Relaxed structures from a DFT study of Ge on In's site at the I2 stacking fault on (0001) in InN (P63mc)

They can include metastable forms and reference structures, such as a clean host or a free molecule. Learned potentials proposed many of the starting structures, and made any amorphous part.

A guest at one site (GeIn95N96, charge +1), relaxed in r2SCAN:
192
Lattice="10.6427 -6.1446 0 0 12.2892 0 -1.7738 -1.0241 22.9259" pbc="T T T"
N 5.322 -3.074 2.157
N 8.867 -3.072 2.158
N 0.001 0.001 2.152
N 3.548 0 2.156
N 7.095 0.001 2.155
N 1.774 3.072 2.156
N 5.322 3.072 2.158
N 8.871 3.072 2.16
N -0.001 6.146 2.157
N 3.548 6.144 2.155
N 7.096 6.146 2.16
N 1.773 9.215 2.158
In 8.873 -5.121 2.85
In 3.548 -2.049 2.846
In 7.094 -2.046 2.85
In 1.774 1.024 2.847
In 5.321 1.024 2.847
In 0 4.097 2.846
In 3.547 4.096 2.847
In 7.096 4.097 2.848
In 1.775 7.166 2.85
In 0.002 10.244 2.85
In 8.867 1.023 2.852
In 5.32 7.167 2.852
N 8.878 -5.121 5.026
N 3.548 -2.049 5.021
N 7.092 -2.041 5.026
N 1.777 1.026 5.021
N 5.319 1.026 5.022
N 8.861 1.023 5.028
N 0 4.097 5.021
N 3.548 4.093 5.022
N 7.096 4.097 5.022
N 1.779 7.162 5.026
N 5.317 7.162 5.027
N 0.004 10.249 5.026
In 5.321 -3.076 5.706
In 8.866 -3.069 5.705
In 0.011 0.006 5.726
In 3.548 -0.001 5.706
In 7.085 0.006 5.726
In 1.773 3.073 5.706
In 5.323 3.073 5.707
In 8.873 3.076 5.706
In -0.004 6.146 5.706
In 3.548 6.132 5.726
In 7.1 6.146 5.706
In 1.775 9.212 5.705
N 5.319 -3.086 7.879
N 8.859 -3.062 7.879
N 0.034 0.02 7.915
N 3.548 -0.006 7.885
N 7.062 0.02 7.915
N 1.769 3.076 7.885
N 5.327 3.076 7.885
N 8.88 3.082 7.879
N -0.013 6.149 7.879
N 3.548 6.106 7.915
N 7.109 6.15 7.879
N 1.777 9.203 7.879
In 8.879 -5.109 8.571
In 3.548 -2.061 8.563
In 7.082 -2.045 8.571
In 1.81 1.045 8.594
In 5.286 1.045 8.594
In 8.86 1.035 8.571
In -0.011 4.103 8.563
In 3.548 4.055 8.594
In 7.107 4.103 8.563
In 1.77 7.155 8.571
In 5.326 7.155 8.571
In 0.015 10.244 8.571
N 8.907 -5.105 10.75
N 3.548 -2.053 10.739
N 7.063 -2.023 10.75
N 8.831 1.04 10.75
N -0.004 4.099 10.739
N 7.1 4.099 10.739
N 1.78 7.128 10.75
N 5.316 7.128 10.75
N 0.033 10.266 10.75
N 1.98 1.143 10.828
N 5.116 1.143 10.828
N 3.548 3.859 10.828
In 7.095 -4.096 11.443
In 8.86 -1.018 11.446
In 8.879 5.126 11.446
In 0 8.193 11.443
In 3.548 8.182 11.446
In 1.809 -0.998 11.456
In 5.287 -0.998 11.456
Ge 3.548 2.048 11.455
In 0.04 2.065 11.456
In 7.056 2.065 11.455
In 1.779 5.078 11.456
In 5.317 5.078 11.455
N 3.548 2.048 13.37
N 7.095 -4.097 13.611
N 1.772 -1.015 13.614
N 5.323 -1.015 13.614
N 8.874 -1.027 13.613
N 0.007 2.042 13.614
N 7.088 2.042 13.614
N 1.783 5.117 13.614
N 5.312 5.117 13.614
N 8.863 5.117 13.613
N 0 8.193 13.611
N 3.547 8.199 13.613
In 5.322 -3.07 14.319
In 8.871 -3.075 14.319
In -0.009 -0.005 14.324
In 3.547 0.012 14.279
In 7.104 -0.005 14.324
In 1.784 3.066 14.279
In 5.311 3.066 14.279
In 8.867 3.07 14.319
In 0.003 6.144 14.319
In 7.092 6.144 14.319
In 3.547 6.155 14.324
In 1.772 9.219 14.319
N 3.547 0.019 16.44
N 1.79 3.062 16.44
N 5.304 3.062 16.44
N 5.321 -3.069 16.481
N 8.872 -3.074 16.481
N -0.002 -0.001 16.483
N 7.096 -0.001 16.483
N 8.865 3.07 16.481
N 0.002 6.142 16.481
N 3.547 6.146 16.483
N 7.092 6.142 16.481
N 1.774 9.22 16.481
In 7.095 -4.097 17.183
In 1.779 -1.018 17.171
In 5.316 -1.018 17.171
In 8.87 -1.025 17.185
In 0.008 2.05 17.171
In 3.548 2.048 17.193
In 7.087 2.049 17.171
In 1.776 5.112 17.171
In 5.318 5.112 17.171
In 8.867 5.119 17.185
In 0 8.192 17.183
In 3.547 8.194 17.185
N 7.095 -4.097 19.348
N 1.778 -1.022 19.337
N 5.317 -1.022 19.338
N 8.868 -1.024 19.349
N 0.004 2.051 19.337
N 7.09 2.05 19.338
N 1.774 5.115 19.338
N 5.321 5.115 19.338
N 8.869 5.12 19.349
N 0 8.192 19.348
N 3.547 8.192 19.349
N 3.548 2.048 19.35
In 5.321 -3.07 20.044
In 8.871 -3.074 20.045
In 0.002 0.001 20.04
In 7.093 0.001 20.041
In 8.867 3.07 20.044
In 0.002 6.143 20.044
In 3.548 6.141 20.041
In 7.092 6.143 20.044
In 1.774 9.219 20.045
In 3.547 -0.001 20.051
In 1.773 3.072 20.051
In 5.323 3.073 20.053
N 5.321 -3.072 22.213
N 8.869 -3.073 22.214
N 0.001 0 22.209
N 3.547 0 22.217
N 7.094 0.001 22.211
N 1.774 3.072 22.217
N 5.322 3.072 22.219
N 8.868 3.071 22.213
N 0.001 6.144 22.213
N 3.548 6.143 22.211
N 7.093 6.144 22.213
N 1.773 9.217 22.214
In 7.094 -4.097 22.91
In 1.773 -1.024 22.911
In 5.322 -1.024 22.911
In 8.869 -1.024 22.909
In -0.001 2.047 22.911
In 3.548 2.048 22.913
In 7.096 2.047 22.914
In 1.774 5.121 22.911
In 5.321 5.122 22.914
In 8.869 5.12 22.906
In 0 8.192 22.91
In 3.548 8.192 22.909

A guest at one site (GeIn95N96, charge +1), relaxed in r2SCAN:
192
Lattice="10.6427 -6.1446 0 0 12.2892 0 -1.7738 -1.0241 22.9259" pbc="T T T"
N 5.318 -3.071 2.165
N 8.874 -3.075 2.169
N -0.002 -0.002 2.151
N 3.551 -0.002 2.152
N 7.093 0.003 2.165
N 1.775 3.076 2.152
N 5.318 3.07 2.17
N 8.875 3.073 2.165
N 0 6.14 2.165
N 3.55 6.14 2.165
N 7.099 6.148 2.165
N 1.775 9.221 2.169
In 7.096 -2.048 2.845
In 1.774 1.024 2.816
In 7.096 4.097 2.845
In 1.774 7.168 2.845
In 8.876 -5.124 2.857
In 3.548 -2.041 2.857
In 5.316 1.021 2.858
In 8.87 1.024 2.851
In 0.007 4.092 2.857
In 3.542 4.093 2.858
In 5.322 7.169 2.851
In 0.001 10.248 2.857
N 8.89 -5.129 5.043
N 3.545 -2.027 5.043
N 7.096 -2.048 5.019
N 1.774 1.024 4.981
N 5.301 1.016 5.043
N 8.869 1.024 5.029
N 0.018 4.082 5.043
N 3.531 4.083 5.043
N 7.095 4.096 5.019
N 1.774 7.169 5.019
N 5.322 7.169 5.029
N 0.004 10.263 5.043
In 5.319 -3.067 5.707
In 8.866 -3.071 5.706
In 0.035 0.02 5.724
In 3.513 0.02 5.723
In 7.09 0 5.707
In 1.774 3.032 5.724
In 5.325 3.074 5.706
In 8.872 3.078 5.707
In 0.004 6.14 5.707
In 3.545 6.14 5.707
In 7.102 6.144 5.707
In 1.774 9.213 5.706
N 8.865 -3.07 7.874
N 5.293 -3.045 7.88
N 7.058 0.012 7.88
N 0.207 0.119 7.95
N 3.341 0.119 7.949
N 1.774 2.833 7.949
N 5.326 3.075 7.874
N 8.898 3.099 7.88
N 0.009 6.106 7.88
N 3.539 6.106 7.88
N 7.133 6.156 7.88
N 1.774 9.212 7.874
In 8.908 -5.106 8.576
In 3.516 -2.022 8.576
In 7.088 -2.044 8.575
Ge 1.774 1.024 8.576
In 5.282 1.039 8.576
In 8.869 1.024 8.563
In 0.007 4.055 8.576
In 3.541 4.055 8.576
In 7.103 4.101 8.575
In 1.774 7.16 8.575
In 5.322 7.169 8.563
In 0.032 10.268 8.576
N 1.774 1.024 10.491
N 8.876 -5.129 10.735
N 7.103 -2.052 10.742
N 3.552 -2.038 10.735
N 5.314 1.015 10.735
N 8.869 1.024 10.732
N 0.011 4.094 10.735
N 3.536 4.094 10.735
N 7.088 4.092 10.742
N 1.774 7.177 10.742
N 5.322 7.169 10.732
N -0.004 10.252 10.735
In 7.098 -4.102 11.445
In 1.774 -1.014 11.4
In 8.875 -1.024 11.445
In 0.009 2.043 11.4
In 3.539 2.043 11.4
In 7.093 2.042 11.445
In 5.315 5.121 11.445
In -0.003 8.198 11.445
In 3.551 8.198 11.445
In 5.331 -1.03 11.453
In 1.774 5.132 11.453
In 8.859 5.115 11.453
N 7.101 -4.102 13.613
N 1.774 -1.002 13.567
N 5.326 -1.027 13.618
N 8.877 -1.026 13.613
N 0.019 2.037 13.567
N 3.529 2.037 13.567
N 7.09 2.042 13.613
N 1.774 5.125 13.618
N 5.314 5.118 13.613
N 8.865 5.118 13.618
N -0.002 8.2 13.613
N 3.55 8.2 13.613
In 5.328 -3.075 14.323
In 8.883 -3.08 14.304
In -0.001 -0.001 14.31
In 3.549 -0.001 14.31
In 7.101 -0.005 14.324
In 1.774 3.074 14.31
In 5.308 3.064 14.303
In 8.862 3.07 14.324
In 7.09 6.139 14.324
In 0.002 6.151 14.323
In 3.546 6.151 14.324
In 1.774 9.232 14.304
N 5.324 -3.073 16.487
N 8.876 -3.076 16.471
N 0.002 0 16.475
N 3.547 0 16.475
N 7.097 -0.002 16.488
N 1.774 3.071 16.475
N 5.315 3.068 16.471
N 8.867 3.071 16.488
N 0.001 6.146 16.487
N 3.547 6.147 16.488
N 7.094 6.142 16.488
N 1.775 9.224 16.471
In 7.1 -4.096 17.181
In 1.775 -1.022 17.184
In 5.321 -1.024 17.183
In 8.872 -1.028 17.182
In 0.003 2.047 17.184
In 3.546 2.047 17.184
In 7.091 2.048 17.182
In 1.774 5.12 17.183
In 5.319 5.116 17.182
In 8.87 5.121 17.182
In 0.003 8.196 17.181
In 3.547 8.196 17.182
N 7.097 -4.095 19.35
N 0.002 8.192 19.35
N 1.775 -1.024 19.352
N 5.322 -1.024 19.352
N 8.871 -1.025 19.352
N 0.002 2.048 19.352
N 3.549 2.048 19.351
N 7.093 2.048 19.352
N 1.774 5.12 19.352
N 5.321 5.118 19.352
N 8.871 5.121 19.351
N 3.548 8.193 19.352
In 8.869 -3.072 20.049
In 0.001 0 20.048
In 3.549 0.001 20.049
In 7.096 -0.001 20.049
In 1.776 3.073 20.049
In 8.87 3.071 20.045
In 3.548 6.145 20.049
In 7.095 6.145 20.045
In 1.774 9.216 20.049
In 5.323 -3.073 20.05
In 5.321 3.072 20.054
In 0.001 6.145 20.05
N 5.323 -3.073 22.224
N 8.868 -3.072 22.219
N 0.001 0 22.22
N 3.55 0.002 22.22
N 7.096 0 22.222
N 1.777 3.072 22.22
N 5.322 3.072 22.227
N 8.87 3.07 22.217
N 0.001 6.145 22.224
N 3.548 6.145 22.222
N 7.094 6.146 22.217
N 1.774 9.215 22.219
In 7.097 -4.098 22.916
In 1.777 -1.026 22.906
In 5.322 -1.023 22.915
In 3.547 2.047 22.919
In 7.098 2.048 22.915
In 0.001 2.051 22.906
In -1.774 5.119 22.915
In 1.776 5.119 22.915
In 5.323 5.122 22.915
In 8.867 5.118 22.904
In 0 8.194 22.916
In 3.547 8.193 22.915

A guest at one site (GeIn95N96, charge +1), relaxed in r2SCAN:
192
Lattice="10.6427 -6.1446 0 0 12.2892 0 -1.7738 -1.0241 22.9259" pbc="T T T"
N 5.32 -3.071 2.148
N 8.87 -3.073 2.147
N 5.322 3.072 2.146
N 8.872 3.073 2.149
N 0 6.142 2.148
N 7.097 6.146 2.149
N 1.774 9.218 2.147
N 0.001 0 2.155
N 3.548 0.001 2.154
N 7.095 0.001 2.151
N 1.775 3.071 2.154
N 3.549 6.143 2.151
In 8.869 -5.12 2.849
In 3.547 -2.049 2.847
In 7.095 -2.049 2.844
In 5.322 1.026 2.848
In 8.871 1.024 2.845
In -0.001 4.095 2.847
In 3.55 4.095 2.848
In 7.096 4.097 2.842
In 1.773 7.169 2.844
In 5.323 7.17 2.845
In 0.001 10.24 2.849
In 1.774 1.024 2.852
N 8.87 -5.12 5.021
N 7.095 -2.051 5.016
N 3.546 -2.047 5.018
N 1.775 1.024 5.023
N 5.321 1.027 5.02
N 8.873 1.024 5.017
N 0.001 4.093 5.018
N 3.55 4.094 5.02
N 7.098 4.097 5.014
N 1.772 7.169 5.016
N 5.323 7.171 5.017
N 0.001 10.241 5.021
In 5.318 -3.07 5.712
In 8.869 -3.072 5.712
In 0 0 5.712
In 3.549 0 5.712
In 7.097 -0.001 5.702
In 1.775 3.073 5.712
In 5.328 3.075 5.713
In 8.869 3.072 5.71
In 0.001 6.14 5.712
In 3.548 6.145 5.702
In 7.096 6.144 5.71
In 1.775 9.216 5.712
N 5.31 -3.065 7.888
N 8.867 -3.072 7.887
N 0.001 0 7.888
N 3.55 0.002 7.887
N 7.096 0 7.873
N 1.777 3.072 7.887
N 5.336 3.08 7.889
N 8.871 3.07 7.886
N 0.001 6.13 7.888
N 3.549 6.145 7.873
N 7.095 6.146 7.886
N 1.774 9.214 7.887
In 8.868 -5.12 8.574
In 3.537 -2.042 8.591
In 7.09 -2.045 8.568
In 1.776 1.025 8.574
In 5.329 1.027 8.568
In 8.87 1.017 8.568
In 0.001 4.083 8.591
In 3.555 4.1 8.568
In 7.108 4.103 8.591
In 1.775 7.161 8.568
In 5.316 7.172 8.567
In 0.001 10.239 8.574
N 7.082 -2.042 10.748
N 5.335 1.033 10.748
N 8.872 1.009 10.747
N 3.563 4.103 10.748
N 1.773 7.153 10.748
N 5.31 7.178 10.747
N 8.865 -5.117 10.759
N 3.515 -2.029 10.787
N 1.78 1.027 10.76
N 0.001 4.058 10.787
N 7.13 4.116 10.787
N 0.001 10.235 10.759
In 7.082 -4.089 11.436
In 5.312 -1.013 11.448
In 8.865 -1.038 11.448
In 3.562 2.056 11.436
In 7.111 2.051 11.448
In 1.78 5.106 11.448
In 5.332 5.132 11.448
In 0.001 8.177 11.436
In 3.534 8.195 11.448
In 1.74 -1.004 11.474
In 0.001 2.008 11.474
In 8.905 5.141 11.474
N 7.087 -4.091 13.611
N 8.874 -1.067 13.627
N 5.283 -1.007 13.628
N 3.558 2.053 13.611
N 7.131 2.073 13.627
N 1.77 5.077 13.628
N 5.361 5.138 13.627
N 0.001 8.182 13.611
N 3.514 8.218 13.627
N 1.57 -0.906 13.709
N 0.001 1.811 13.709
N 9.074 5.239 13.709
In 5.309 -3.065 14.32
In 8.869 -3.118 14.33
Ge 0.001 0 14.335
In 3.51 0.024 14.33
In 7.096 0 14.317
In 1.776 3.027 14.33
In 5.335 3.08 14.32
In 8.91 3.094 14.33
In 0.001 6.129 14.32
In 3.548 6.144 14.317
In 7.135 6.168 14.33
In 1.735 9.238 14.33
N 0.001 0 16.246
N 5.319 -3.07 16.481
N 8.869 -3.081 16.483
N 3.541 0.005 16.483
N 7.096 0 16.479
N 1.775 3.064 16.483
N 5.325 3.074 16.481
N 8.877 3.076 16.483
N 0.001 6.14 16.481
N 3.548 6.144 16.479
N 7.103 6.149 16.483
N 1.767 9.22 16.483
In 1.764 -1.018 17.142
In 0 2.037 17.142
In 8.879 5.126 17.142
In 7.087 -4.092 17.189
In 5.32 -1.022 17.18
In 8.869 -1.027 17.18
In 7.098 2.049 17.18
In 3.556 2.053 17.19
In 1.775 5.118 17.18
In 5.324 5.122 17.18
In 0.001 8.183 17.189
In 3.546 8.193 17.18
N 7.094 -4.096 19.347
N 1.757 -1.015 19.303
N 5.319 -1.023 19.343
N 8.87 -1.027 19.343
N 0 2.029 19.303
N 3.549 2.049 19.348
N 7.098 2.05 19.343
N 1.774 5.117 19.343
N 5.325 5.122 19.343
N 8.886 5.13 19.303
N 0 8.191 19.347
N 3.545 8.195 19.343
In 5.319 -3.071 20.047
In 8.875 -3.078 20.034
In 3.54 -0.003 20.034
In 7.095 0 20.045
In 1.768 3.067 20.034
In 5.324 3.074 20.047
In 8.871 3.08 20.034
In 0 6.142 20.047
In 3.548 6.144 20.045
In 7.103 6.142 20.034
In 1.772 9.225 20.034
In 0 0 20.056
N 5.322 -3.072 22.211
N 8.874 -3.076 22.2
N 0 0 22.213
N 3.543 -0.003 22.201
N 7.095 0 22.21
N 1.77 3.07 22.201
N 5.322 3.072 22.211
N 8.869 3.078 22.2
N 0.001 6.145 22.211
N 3.548 6.144 22.21
N 7.1 6.142 22.2
N 1.774 9.222 22.2
In 7.098 -4.098 22.903
In 1.775 -1.025 22.914
In 5.32 -1.023 22.907
In 8.869 -1.027 22.906
In 0 2.049 22.914
In 3.546 2.047 22.902
In 7.098 2.049 22.906
In 1.774 5.118 22.907
In 5.324 5.122 22.906
In 8.868 5.12 22.915
In 0 8.195 22.903
In 3.546 8.194 22.906

A guest at one site (GeIn95N96, charge +1), relaxed in r2SCAN:
192
Lattice="10.6427 -6.1446 0 0 12.2892 0 -1.7738 -1.0241 22.9259" pbc="T T T"
N 0.001 0.001 2.122
N 5.324 -3.073 2.156
N 8.873 -3.094 2.18
N 3.527 0.009 2.181
N 7.096 0.001 2.167
N 1.771 3.051 2.181
N 5.32 3.072 2.156
N 8.887 3.087 2.18
N 0.001 6.147 2.156
N 3.548 6.145 2.167
N 7.117 6.153 2.18
N 1.757 9.232 2.18
In 3.553 -2.05 2.84
In 7.099 -2.053 2.845
In 5.316 1.024 2.845
In 8.872 1.031 2.845
In 0 4.102 2.84
In 3.545 4.092 2.845
In 7.091 4.094 2.84
In 1.772 7.175 2.845
In 5.328 7.169 2.845
In 8.903 -5.139 2.863
In 1.74 1.005 2.863
In 0.001 10.281 2.863
N 3.558 -2.053 5.007
N 7.127 -2.074 5.018
N 5.282 1.011 5.019
N 8.877 1.067 5.019
N 0 4.109 5.007
N 3.516 4.07 5.019
N 7.086 4.092 5.007
N 1.767 7.211 5.018
N 5.361 7.155 5.019
N 9.075 -5.238 5.091
N 1.568 0.906 5.091
N 0 10.48 5.091
In 5.333 -3.078 5.71
In 8.908 -3.093 5.712
Ge 0 0.001 5.716
In 3.51 -0.021 5.711
In 7.096 0.001 5.699
In 1.736 3.051 5.711
In 5.31 3.067 5.71
In 8.869 3.118 5.712
In 3.548 6.146 5.698
In 7.134 6.123 5.712
In 0 6.159 5.71
In 1.774 9.262 5.711
N 0 0.001 7.628
N 5.326 -3.074 7.872
N 8.878 -3.075 7.865
N 3.54 -0.005 7.865
N 7.095 0.001 7.861
N 1.765 3.07 7.865
N 5.317 3.071 7.872
N 8.868 3.083 7.865
N 3.548 6.146 7.861
N 7.103 6.14 7.865
N 0 6.151 7.872
N 1.775 9.227 7.865
In 8.878 -5.124 8.525
In 1.765 1.02 8.525
In 0 10.252 8.525
In 3.556 -2.052 8.579
In 7.1 -2.047 8.568
In 5.319 1.02 8.568
In 8.866 1.03 8.568
In 0 4.107 8.579
In 3.542 4.098 8.568
In 7.087 4.093 8.579
In 1.777 7.174 8.568
In 5.324 7.165 8.568
N 8.888 -5.131 10.692
N 3.552 -2.05 10.743
N 7.102 -2.049 10.736
N 1.754 1.014 10.692
N 5.316 1.019 10.736
N 8.867 1.033 10.736
N 0 4.102 10.743
N 3.54 4.095 10.736
N 7.091 4.095 10.743
N 1.776 7.177 10.736
N 5.327 7.164 10.736
N 0 10.264 10.692
In 7.108 -4.103 11.43
In 1.775 -1.024 11.437
In 3.534 2.041 11.43
In 0 2.051 11.437
In 8.867 5.12 11.437
In 0 8.209 11.43
In 5.327 -1.028 11.451
In 8.869 -1.016 11.451
In 7.088 2.046 11.451
In 1.773 5.129 11.451
In 5.315 5.117 11.451
In 3.554 8.19 11.451
N 7.103 -4.1 13.603
N 1.772 -1.023 13.607
N 5.323 -1.026 13.621
N 8.869 -1.02 13.62
N 0 2.047 13.607
N 3.539 2.044 13.603
N 7.091 2.047 13.621
N 1.773 5.124 13.621
N 5.318 5.118 13.621
N 8.87 5.122 13.607
N 0 8.202 13.603
N 3.551 8.192 13.62
In 5.328 -3.076 14.32
In 8.871 -3.071 14.319
In 0 0 14.318
In 3.547 -0.002 14.32
In 7.095 0 14.328
In 1.772 3.073 14.32
In 5.313 3.068 14.319
In 8.867 3.074 14.319
In 3.547 6.145 14.328
In 7.095 6.143 14.319
In -0.001 6.153 14.32
In 1.776 9.218 14.319
N 5.323 -3.074 16.489
N 8.869 -3.071 16.487
N 0 0 16.487
N 3.547 0 16.489
N 7.095 -0.001 16.495
N 1.774 3.072 16.489
N 5.317 3.07 16.488
N 8.868 3.072 16.488
N -0.001 6.147 16.489
N 3.546 6.145 16.495
N 7.095 6.144 16.488
N 1.775 9.217 16.487
In 7.097 -4.096 17.186
In 1.774 -1.025 17.185
In 5.321 -1.025 17.188
In 8.87 -1.024 17.189
In 0 2.049 17.185
In 3.546 2.047 17.191
In 7.093 2.049 17.184
In 1.772 5.121 17.188
In 5.321 5.118 17.184
In 8.869 5.121 17.184
In 0.001 8.194 17.186
In 3.548 8.194 17.189
N 7.097 -4.095 19.357
N 1.775 -1.026 19.356
N 5.321 -1.024 19.36
N 8.87 -1.024 19.363
N 3.547 2.048 19.364
N 7.093 2.048 19.356
N -0.001 2.05 19.356
N 1.773 5.12 19.361
N 5.321 5.118 19.356
N 8.869 5.121 19.356
N 0.002 8.193 19.357
N 3.548 8.193 19.363
In 0.002 0.001 20.043
In 8.869 3.07 20.043
In 7.093 6.146 20.043
In 5.324 -3.073 20.053
In 8.869 -3.074 20.055
In 3.547 -0.002 20.053
In 7.094 0.002 20.051
In 1.771 3.072 20.053
In 5.323 3.073 20.055
In 0.001 6.147 20.053
In 3.549 6.143 20.051
In 1.773 9.218 20.055
N 5.327 -3.073 22.229
N 8.869 -3.076 22.233
N 0.003 0.002 22.216
N 3.544 -0.004 22.229
N 7.094 0.005 22.228
N 1.769 3.071 22.229
N 5.325 3.074 22.233
N 8.869 3.07 22.215
N 0.002 6.15 22.229
N 3.551 6.141 22.228
N 7.093 6.146 22.215
N 1.771 9.219 22.233
In 7.096 -4.104 22.921
In 1.768 -1.021 22.921
In 5.322 -1.024 22.915
In 8.869 -1.023 22.908
In 0 2.041 22.921
In 3.547 2.048 22.908
In 7.102 2.052 22.921
In 1.774 5.121 22.915
In 5.328 5.124 22.921
In 8.869 5.121 22.882
In -0.006 8.197 22.921
In 3.549 8.192 22.908

A guest at one site (GeIn95N96, charge +1), relaxed in r2SCAN:
192
Lattice="10.6427 -6.1446 0 0 12.2892 0 -1.7738 -1.0241 22.9259" pbc="T T T"
N 5.319 -3.07 2.141
N 8.869 -3.071 2.145
N 0.018 0.011 2.101
N 3.531 0.011 2.101
N 7.093 0.003 2.14
N 1.774 3.054 2.101
N 5.323 3.074 2.145
N 8.872 3.075 2.141
N 0.001 6.142 2.141
N 3.548 6.142 2.14
N 7.099 6.147 2.141
N 1.774 9.216 2.145
In 8.877 -5.122 2.832
In 3.546 -2.039 2.832
In 7.094 -2.046 2.844
In 5.314 1.023 2.832
In 8.869 1.025 2.843
In 0.006 4.092 2.832
In 3.542 4.092 2.832
In 7.097 4.098 2.844
In 1.774 7.167 2.844
In 5.322 7.169 2.843
In 0.003 10.25 2.832
In 1.774 1.025 2.854
N 8.873 -5.122 4.999
N 3.548 -2.042 4.999
N 7.095 -2.047 5.009
N 1.774 1.025 5.011
N 5.317 1.023 4.998
N 8.868 1.025 5.008
N 0.004 4.095 4.999
N 3.543 4.095 4.998
N 7.094 4.097 5.009
N 1.774 7.17 5.009
N 5.321 7.17 5.008
N 0 10.247 4.999
In 5.32 -3.07 5.704
In 8.871 -3.072 5.701
In -0.001 0.001 5.712
In 3.549 0.001 5.713
In 7.093 0.002 5.706
In 1.774 3.075 5.713
In 5.318 3.072 5.701
In 8.871 3.074 5.704
In 0 6.144 5.704
In 3.548 6.143 5.706
In 7.097 6.147 5.704
In 1.774 9.22 5.701
N 5.321 -3.071 7.873
N 8.869 -3.071 7.87
N 0 0.001 7.878
N 3.548 0.001 7.878
N 7.094 0.002 7.875
N 1.774 3.074 7.878
N 5.319 3.072 7.87
N 8.869 3.073 7.873
N -0.001 6.146 7.873
N 3.548 6.144 7.875
N 7.095 6.146 7.873
N 1.774 9.218 7.87
In 8.867 -5.118 8.573
In 3.548 -2.049 8.574
In 7.095 -2.047 8.573
In 1.774 1.026 8.576
In 5.321 1.026 8.578
In 8.869 1.025 8.574
In -0.002 4.099 8.574
In 3.548 4.097 8.578
In 7.093 4.097 8.569
In 1.773 7.17 8.573
In 5.321 7.17 8.574
In 0 10.24 8.573
N 8.868 -5.119 10.75
N 3.55 -2.05 10.75
N -0.001 4.1 10.75
N 7.092 4.095 10.746
N 0 10.24 10.749
N 7.094 -2.049 10.752
N 1.774 1.025 10.752
N 5.321 1.026 10.756
N 8.87 1.024 10.753
N 3.549 4.096 10.756
N 1.772 7.169 10.752
N 5.321 7.17 10.753
In 1.776 -1.026 11.446
In -0.001 2.051 11.446
In 8.866 5.119 11.444
In 7.096 -4.096 11.457
In 5.32 -1.023 11.455
In 8.867 -1.025 11.454
In 3.546 2.048 11.459
In 7.097 2.049 11.454
In 1.774 5.12 11.455
In 5.323 5.122 11.454
In 0 8.194 11.457
In 3.546 8.192 11.454
N 7.099 -4.098 13.641
N 1.777 -1.026 13.624
N 5.319 -1.021 13.637
N 8.868 -1.028 13.637
N 3.545 2.046 13.643
N 7.101 2.05 13.637
N 0 2.051 13.624
N 1.776 5.116 13.637
N 5.326 5.124 13.637
N 8.867 5.119 13.622
N 0.001 8.197 13.641
N 3.544 8.194 13.637
In 5.321 -3.072 14.323
In 8.876 -3.076 14.335
In 0 0 14.296
In 3.542 -0.004 14.335
In 7.096 0 14.328
In 1.768 3.069 14.335
In 5.323 3.073 14.323
In 8.87 3.08 14.335
In 0.001 6.144 14.323
In 3.548 6.144 14.328
In 7.103 6.141 14.335
In 1.774 9.224 14.335
N 5.321 -3.072 16.496
N 8.888 -3.087 16.52
N 0.001 -0.001 16.462
N 3.528 -0.009 16.52
N 7.096 0 16.506
N 1.758 3.058 16.52
N 5.324 3.072 16.497
N 8.874 3.094 16.52
N 0.001 6.142 16.496
N 3.549 6.144 16.506
N 7.118 6.136 16.52
N 1.772 9.238 16.52
In 7.092 -4.095 17.179
In 1.741 -1.005 17.203
In 5.316 -1.024 17.185
In 8.873 -1.03 17.185
In 0.001 2.008 17.203
In 3.553 2.05 17.179
In 7.1 2.053 17.185
In 1.773 5.114 17.185
In 5.329 5.121 17.185
In 8.904 5.14 17.203
In 0.001 8.188 17.179
In 3.545 8.197 17.185
N 7.088 -4.092 19.347
N 3.558 2.053 19.347
N 0.002 8.182 19.347
N 8.878 -1.066 19.358
N 5.283 -1.01 19.358
N 1.569 -0.906 19.43
N 0.001 1.809 19.43
N 7.129 2.075 19.358
N 1.768 5.078 19.358
N 5.362 5.134 19.358
N 9.077 5.239 19.43
N 3.517 8.219 19.358
In 5.312 -3.067 20.048
In 7.097 -0.001 20.038
In 5.334 3.078 20.048
In 0.001 6.131 20.048
In 3.549 6.144 20.038
In 8.871 -3.117 20.051
Ge 0.001 -0.001 20.055
In 3.51 0.021 20.051
In 1.774 3.027 20.051
In 8.908 3.094 20.051
In 7.135 6.166 20.051
In 1.737 9.239 20.051
N 0.001 0 21.966
N 5.319 -3.071 22.209
N 8.87 -3.081 22.205
N 3.541 0.004 22.205
N 7.096 0 22.201
N 1.775 3.063 22.205
N 5.326 3.074 22.209
N 8.877 3.077 22.205
N 0.001 6.141 22.209
N 3.549 6.144 22.201
N 7.104 6.149 22.205
N 1.768 9.221 22.205
In 7.089 -4.092 22.912
In -1.763 -1.018 22.865
In 1.765 -1.018 22.865
In 5.32 -1.022 22.903
In 8.869 -1.027 22.904
In 0.001 2.037 22.865
In 7.1 2.049 22.904
In 3.555 2.052 22.912
In 1.776 5.117 22.903
In 5.324 5.123 22.904
In 0.001 8.185 22.912
In 3.545 8.193 22.904
